Relaxed crystal structures

Ga2SnGeS6 (Fdd2), relaxed in r2SCAN+rVV10:
{"group": "Fdd2", "cell": {"a": 7.167, "b": 45.27, "c": 11.646}, "sites": [["Ga", "16b", 0.0075, 0.1844, 0], ["Ga", "16b", 0.0268, 0.1336, 0.2306], ["Sn", "16b", 0.04, 0.3256, 0.0976], ["Ge", "8a", 0, 0, 0.3129], ["Ge", "8a", 0, 0, 0.8022], ["S", "16b", -0.0021, 0.0397, 0.2031], ["S", "16b", 0.0135, 0.3695, 0.924], ["S", "16b", -0.0049, 0.1441, 0.8933], ["S", "16b", 0.0074, 0.2544, 0.1773], ["S", "16b", 0.0172, 0.0392, 0.6861], ["S", "16b", 0.0923, 0.1809, 0.1857]]}

PbGa2GeS6 (Fdd2), relaxed in r2SCAN+rVV10:
{"group": "Fdd2", "cell": {"a": 7.231, "b": 45.025, "c": 11.599}, "sites": [["Ga", "16b", 0.0126, 0.1851, 0], ["Ga", "16b", 0.0223, 0.1337, 0.2249], ["Pb", "16b", 0.0342, 0.3277, 0.1201], ["Ge", "8a", 0, 0, 0.316], ["Ge", "8a", 0, 0, 0.7983], ["S", "16b", -0.0044, 0.0406, 0.2095], ["S", "16b", 0.0148, 0.3704, 0.918], ["S", "16b", -0.0058, 0.1443, 0.8903], ["S", "16b", 0.0106, 0.255, 0.1773], ["S", "16b", 0.0132, 0.0391, 0.6822], ["S", "16b", 0.0843, 0.1815, 0.1886]]}

Al2SnGeS6 (Fdd2), relaxed in r2SCAN+rVV10:
{"group": "Fdd2", "cell": {"a": 7.184, "b": 45.021, "c": 11.598}, "sites": [["Al", "16b", 0.0098, 0.1849, 0], ["Al", "16b", 0.0265, 0.1336, 0.2286], ["Sn", "16b", 0.044, 0.3269, 0.1017], ["Ge", "8a", 0, 0, 0.3153], ["Ge", "8a", 0, 0, 0.8037], ["S", "16b", -0.0006, 0.0401, 0.2064], ["S", "16b", 0.0094, 0.3697, 0.9213], ["S", "16b", -0.005, 0.1443, 0.8957], ["S", "16b", 0.0082, 0.2551, 0.1793], ["S", "16b", 0.015, 0.0393, 0.6862], ["S", "16b", 0.0914, 0.1807, 0.1852]]}

Ga2SnSiS6 (Fdd2), relaxed in r2SCAN+rVV10:
{"group": "Fdd2", "cell": {"a": 7.032, "b": 45.384, "c": 11.656}, "sites": [["Ga", "16b", 0.0045, 0.185, 0], ["Ga", "16b", 0.0253, 0.1333, 0.2312], ["Sn", "16b", 0.0374, 0.3246, 0.0967], ["Si", "8a", 0, 0, 0.3057], ["Si", "8a", 0, 0, 0.7981], ["S", "16b", -0.0031, 0.0379, 0.2008], ["S", "16b", 0.0195, 0.3689, 0.9245], ["S", "16b", -0.0069, 0.145, 0.8931], ["S", "16b", 0.0056, 0.253, 0.1656], ["S", "16b", 0.0168, 0.0377, 0.6882], ["S", "16b", 0.0919, 0.1805, 0.1851]]}

Ga2SnGeSe6 (Fdd2), relaxed in r2SCAN+rVV10:
{"group": "Fdd2", "cell": {"a": 7.494, "b": 47.284, "c": 12.249}, "sites": [["Ga", "16b", 0.0114, 0.1836, 0], ["Ga", "16b", 0.0331, 0.1336, 0.2264], ["Sn", "16b", 0.0308, 0.3235, 0.0804], ["Ge", "8a", 0, 0, 0.3095], ["Ge", "8a", 0, 0, 0.7973], ["Se", "16b", 0.0006, 0.04, 0.1954], ["Se", "16b", 0.0132, 0.37, 0.9205], ["Se", "16b", 0.0017, 0.1441, 0.8867], ["Se", "16b", 0.0085, 0.2553, 0.1767], ["Se", "16b", 0.0182, 0.0393, 0.6761], ["Se", "16b", 0.0965, 0.182, 0.1858]]}
